Relaxed point defects in MgSn3O7 (Cc)

Each is one defect in a periodic cell, named by the atoms that it adds and removes. Nearby atoms may have rearranged, and its site needn't be the most stable one. Unless it was free, the lattice is the bulk crystal's, which may come from another functional.

Sn in place of one O atom (Mg8O55Sn25, charge +5, atomic moments summing to 0.7 μB), relaxed in r2SCAN:
88
Lattice="4.6335 2.5235 9.2453 6.3123 0 -9.2593 3.1561 10.0939 -4.6296" pbc="T T T"
O 7.989 7.165 -10.363
O 9.329 9.819 -10.023
Sn 7.937 3.816 -8.985
Sn 8.002 8.68 -9.036
O 6.338 2.906 -8.003
O 6.437 7.937 -7.963
O 9.693 8.026 -8.013
O 7.588 10.539 -7.987
O 11.039 10.403 -7.912
O 7.833 5.433 -7.836
Mg 9.429 6.259 -7.144
Sn 6.385 1.261 -6.7
Sn 6.421 6.325 -6.699
Sn 10.955 8.855 -6.547
O 9.371 9.823 -5.768
O 8.107 2.039 -5.695
O 8.107 7.071 -5.665
O 4.834 2.231 -5.635
O 6.245 4.702 -5.576
O 9.439 4.792 -5.588
O 4.846 7.196 -5.633
O 6.27 9.667 -5.519
O 10.89 7.12 -5.446
Mg 7.82 3.83 -5.014
Mg 7.838 8.807 -4.836
Sn 4.846 3.957 -4.431
Sn 4.837 8.866 -4.379
Sn 9.377 11.214 -4.311
Sn 12.694 11.179 -4.29
Sn 9.356 6.306 -4.178
O 3.203 2.808 -3.462
O 6.495 2.967 -3.445
O 11.002 10.445 -3.37
O 7.811 5.36 -3.308
O 10.983 5.452 -3.268
O 3.343 7.857 -3.326
O 6.523 8.119 -3.349
O 7.882 10.406 -3.308
O 4.64 10.466 -3.184
O 9.386 3.003 -3.129
O 9.328 8.067 -3.146
O 4.781 5.258 -2.95
Mg 6.16 1.143 -2.81
Mg 6.28 6.398 -2.548
Sn 7.766 3.761 -2.11
Sn 3.247 6.223 -2.06
Sn 10.99 8.824 -2.034
Sn 7.8 8.872 -1.881
Sn 3.216 1.264 -1.845
O 4.965 2.069 -1.077
O 1.612 2.135 -0.986
O 4.946 7.043 -1.015
O 9.437 9.637 -0.971
O 6.299 9.828 -0.977
O 3.013 4.591 -0.931
O 7.723 7.087 -0.851
O 10.943 7.132 -0.863
O 10.874 12.024 -0.863
O 9.263 4.53 -0.825
O 7.837 2.175 -0.655
O 6.497 4.52 -0.628
Mg 4.613 3.855 -0.268
Mg 4.656 8.9 -0.302
Sn 9.444 6.49 0.281
Sn 9.411 11.224 0.357
Sn 6.222 11.346 0.414
Sn 6.197 6.403 0.476
Sn 7.9 3.749 0.834
O 3.458 2.999 1.289
O 4.787 5.252 1.348
O 7.906 5.655 1.398
O 7.827 10.526 1.369
O 9.358 8.106 1.491
O 9.442 2.779 1.557
O 6.209 8.084 1.552
Mg 3.088 1.225 2.088
Sn 7.87 8.869 2.648
Sn 4.604 3.812 2.835
O 6.264 4.693 3.622
O 6.264 9.667 3.64
O 4.673 2.047 3.821
O 7.791 12.156 3.814
O 7.776 7.225 3.907
Sn 7.892 3.797 4.374
Sn 6.189 6.422 4.929
O 6.29 3.009 6.052
O 6.201 8.036 6.12
Sn 4.681 3.76 7.266

Sn in place of one Mg atom (Mg7O56Sn25, charge +2), loosely relaxed in r2SCAN:
88
Lattice="4.6335 2.5235 9.2453 6.3123 0 -9.2593 3.1561 10.0939 -4.6296" pbc="T T T"
O 8.014 7.216 -10.287
O 9.415 9.736 -10.16
Sn 7.982 3.819 -9.019
Sn 7.996 8.893 -9.028
O 6.421 2.893 -7.977
O 6.439 7.962 -8.001
O 9.678 8.079 -7.964
O 11.032 10.384 -7.899
O 7.838 5.385 -7.751
O 7.839 10.506 -7.838
Mg 9.423 6.302 -7.164
Sn 6.351 1.195 -6.781
Sn 6.404 6.339 -6.738
Sn 10.964 8.85 -6.489
O 4.848 2.177 -5.687
O 8.089 2.022 -5.625
O 8.099 7.065 -5.619
O 4.862 7.178 -5.648
O 9.454 9.804 -5.577
O 6.238 4.66 -5.505
O 9.466 4.76 -5.539
O 6.247 9.698 -5.52
O 10.921 7.095 -5.416
Sn 7.856 3.803 -4.776
Mg 7.828 8.872 -4.825
Sn 4.738 3.795 -4.377
Sn 4.83 8.854 -4.385
Sn 12.601 11.324 -4.299
Sn 9.385 11.325 -4.158
Sn 9.42 6.386 -4.139
O 3.275 7.929 -3.36
O 3.228 2.879 -3.345
O 6.529 3.041 -3.324
O 7.902 5.31 -3.273
O 11 5.439 -3.283
O 6.53 8.057 -3.317
O 7.874 10.371 -3.262
O 11.027 10.486 -3.283
O 4.682 5.408 -3.198
O 4.682 10.48 -3.202
O 9.279 3 -3.143
O 9.36 8.071 -3.059
Mg 6.267 1.222 -2.49
Mg 6.244 6.286 -2.494
Sn 3.255 1.226 -2.059
Sn 3.249 6.275 -2.069
Sn 11.03 8.86 -1.958
Sn 7.808 8.853 -1.839
Sn 7.821 3.8 -1.722
O 4.955 2.037 -1.013
O 1.696 2.162 -1.033
O 9.47 4.667 -0.975
O 4.942 7.075 -1.01
O 9.442 9.714 -0.959
O 3.098 4.673 -0.867
O 6.286 4.777 -0.948
O 6.289 9.826 -0.95
O 7.772 2.024 -0.783
O 7.775 7.099 -0.776
O 10.938 7.169 -0.767
O 10.941 12.213 -0.8
Mg 4.673 3.813 -0.194
Mg 4.668 8.863 -0.217
Sn 9.441 6.328 0.341
Sn 9.456 11.375 0.319
Sn 6.222 6.309 0.476
Sn 6.292 11.266 0.512
O 3.354 3.017 1.332
O 7.865 5.438 1.325
O 4.717 5.327 1.38
O 7.921 10.478 1.371
O 9.321 2.943 1.49
O 6.201 2.987 1.531
O 6.204 8.052 1.544
O 9.373 7.983 1.562
Mg 3.116 1.217 2.1
Sn 7.854 3.8 2.641
Sn 7.869 8.825 2.663
Sn 4.681 3.78 2.755
O 6.291 9.696 3.649
O 6.279 4.654 3.66
O 7.755 7.135 3.839
O 7.763 12.197 3.83
O 4.6 2.065 3.879
Sn 6.257 6.307 4.97
O 6.196 2.955 6.152
O 6.192 7.992 6.163
Sn 4.728 3.796 7.286

Mg in place of one Sn atom (Mg21O140Sn59, charge -2), loosely relaxed in r2SCAN:
220
Lattice="1.4773 2.5235 13.8749 -14.1019 2.5235 4.6436 -6.3123 -10.0939 9.2593" pbc="T T T"
O -1.581 0.429 1.543
O -6.334 -0.457 3.884
O -3.17 -0.408 3.864
Mg -9.421 1.296 4.455
Sn -1.487 -1.243 4.869
Sn -12.432 1.303 4.894
Sn -4.66 -1.272 4.978
Sn -7.878 -1.281 5.106
O -3.044 -2.154 5.914
O -9.394 -2.237 6.009
O -6.243 -2.125 5.994
O -10.742 0.493 5.953
O -1.63 0.37 6.071
O -4.744 -4.629 6.175
O -4.744 0.417 6.172
O -7.914 0.464 6.19
Mg -11.013 -1.29 6.764
Mg -0.05 1.23 6.76
Sn -3.06 -3.816 7.195
Sn -14.035 -1.287 7.199
Sn -3.057 1.223 7.194
Sn -6.239 -3.785 7.288
Sn -6.239 1.259 7.292
Sn -9.461 -3.771 7.417
Sn -9.458 1.28 7.428
O -4.627 -2.885 8.208
O -15.604 -0.365 8.215
O -7.822 -2.912 8.287
O -10.966 -2.801 8.325
O -12.323 -0.487 8.267
O -7.814 2.125 8.302
O -10.968 2.245 8.329
O -14.159 -2.897 8.401
O -3.213 -0.387 8.39
O -14.161 2.145 8.394
O -9.486 -5.507 8.509
O -6.32 -5.462 8.489
O -9.488 -0.464 8.505
O -6.319 -0.418 8.486
Mg -12.581 -3.751 9.083
Mg -1.63 -1.232 9.087
Mg -12.581 1.296 9.083
Sn -4.622 -6.263 9.523
Sn -15.591 -3.752 9.518
Sn -4.63 -1.254 9.527
Sn -7.809 -6.298 9.616
Sn -7.816 -1.266 9.6
Sn -11.032 -6.314 9.74
Sn -11.036 -1.272 9.736
Sn -0.08 1.251 9.732
O -6.199 -7.207 10.527
O -6.217 -2.161 10.51
O -12.539 -7.282 10.647
O -9.393 -7.171 10.614
O -13.889 -4.553 10.586
O -12.538 -2.241 10.647
O -9.397 -2.129 10.609
O -2.945 -2.043 10.573
O -1.586 0.277 10.638
O -13.892 0.486 10.579
O -12.539 2.798 10.64
O -9.396 2.901 10.607
O -4.761 -4.648 10.688
O -15.728 -2.138 10.714
O -4.788 0.388 10.685
O -11.059 -4.574 10.823
O -7.888 -4.613 10.8
O -7.897 0.411 10.814
O -11.063 0.466 10.823
Mg -14.156 -6.334 11.4
Mg -14.152 -1.291 11.408
Mg -3.203 1.223 11.384
Mg -3.204 -3.807 11.548
Sn -6.21 -8.84 11.838
Sn -17.165 -6.325 11.841
Sn -6.205 1.218 11.833
Sn -9.397 -8.83 11.913
Sn -9.379 -3.783 11.921
Sn -6.177 -3.795 11.85
Sn -9.393 1.27 11.922
Sn -12.612 -8.818 12.053
Sn -12.607 -3.771 12.059
Sn -1.664 -1.267 12.063
Sn -12.611 1.278 12.057
O -7.793 -7.94 12.846
O -7.788 -2.877 12.847
O -7.775 2.16 12.845
O -10.971 -7.961 12.927
O -15.464 -5.532 12.898
O -18.727 -5.402 12.87
O -4.586 -3.026 12.861
O -10.963 -2.916 12.927
O -15.465 -0.485 12.895
O -3.174 -0.265 12.935
O -4.525 2.047 12.878
O -10.97 2.14 12.925
O -17.313 -7.943 13.033
O -14.115 -7.848 12.963
O -6.382 -5.454 12.984
O -17.303 -2.918 13.008
O -14.11 -2.802 12.963
O -6.329 -0.39 13.033
O -14.116 2.246 12.961
O -12.637 -5.515 13.138
O -9.477 -5.47 13.12
O -12.64 -0.468 13.132
O -9.477 -0.414 13.119
O -1.702 2.073 13.125
Mg -4.741 -6.175 13.721
Mg -15.727 -3.75 13.729
Mg -4.738 -1.309 13.735
Sn -7.777 -6.288 14.141
Sn -7.781 -1.231 14.137
Sn -10.967 -6.314 14.238
Sn -10.972 -1.261 14.233
Sn -0.035 1.267 14.221
Sn -10.975 3.815 14.209
Sn -14.187 -6.318 14.375
Mg -3.249 -3.816 14.392
Sn -14.195 -1.274 14.383
Sn -3.254 1.241 14.354
O -12.547 -7.183 15.244
O -9.357 -7.214 15.161
O -6.124 -7.103 15.193
O -17.04 -4.571 15.194
O -9.36 -2.152 15.162
O -12.543 -2.13 15.239
O -6.137 -2.018 15.22
O -1.606 0.415 15.23
O -12.534 2.927 15.239
O -9.368 2.899 15.15
O -6.112 3.022 15.199
O -15.695 -7.293 15.274
O -4.753 -4.783 15.282
O -7.95 -4.667 15.324
O -15.699 -2.242 15.267
O -4.763 0.304 15.268
O -7.957 0.392 15.322
O -18.891 -7.182 15.353
O -11.059 -4.628 15.436
O -3.301 -2.028 15.447
O -11.062 0.427 15.43
O -14.207 0.489 15.424
O -3.278 2.996 15.432
O -14.226 -4.583 15.451
Mg -17.307 -6.33 16.037
Mg -6.335 -3.831 15.976
Mg -6.372 1.231 16.012
Sn -9.381 1.244 16.446
Sn -12.563 -3.784 16.549
Sn -9.366 -3.81 16.451
Sn -1.655 -1.288 16.486
Sn -4.82 -6.254 16.644
Sn -12.562 1.269 16.551
Sn -15.789 -3.752 16.707
Sn -4.796 -1.256 16.66
O -7.691 -8.066 17.521
O -10.936 -7.935 17.471
O -18.63 -5.508 17.539
O -7.692 -3.009 17.512
O -10.94 -2.889 17.47
O -7.687 2.039 17.512
O -14.123 2.159 17.549
O -10.942 2.17 17.474
O -9.53 -5.428 17.643
O -6.346 -5.333 17.595
O -14.117 -2.931 17.553
O -17.244 -2.802 17.594
O -9.546 -0.371 17.643
O -3.179 -0.374 17.567
O -6.322 -0.283 17.571
O -12.632 -5.479 17.744
O -15.804 -0.461 17.733
O -12.666 -0.415 17.748
O -15.793 -5.533 17.757
O -4.861 -2.979 17.782
O -12.637 4.644 17.755
Mg -7.949 -6.279 18.331
Mg -7.957 -1.224 18.313
Sn -10.955 -6.285 18.77
Sn -3.189 -3.793 18.842
Sn -10.991 -1.226 18.758
Sn -14.135 -6.31 18.866
Sn -14.217 -1.269 18.852
Sn -17.348 -6.309 18.999
Sn -6.403 -3.799 18.979
O -12.519 -7.217 19.79
O -9.262 -7.081 19.83
O -12.539 -2.152 19.782
O -9.275 -2.025 19.822
O -12.517 2.9 19.791
O -7.915 -4.758 19.895
O -4.766 -4.645 19.876
O -15.703 -2.131 19.89
O -11.108 -4.666 19.956
O -11.118 0.391 19.955
O -6.433 -7.1 20.077
O -17.369 -4.609 20.105
O -14.208 -4.643 20.072
O -6.44 -2.056 20.068
O -14.217 0.435 20.05
Mg -9.531 -3.809 20.639
Sn -12.54 -3.802 21.071
Sn -15.717 -3.723 21.139
Sn -4.762 -6.29 21.17
Sn -7.979 -6.286 21.302
O -10.837 -3.006 22.141
O -14.082 -2.899 22.136
O -6.341 -5.428 22.181
O -9.488 -5.319 22.205
O -17.281 -2.942 22.241
O -12.673 -5.419 22.272
O -18.967 -5.491 22.389
O -15.782 -5.44 22.364
O -15.789 -0.413 22.393
Mg -11.101 -6.273 22.961
Sn -14.116 -6.262 23.382
O -15.671 -2.151 24.434
O -14.26 -4.666 24.6
O -17.369 -4.624 24.705
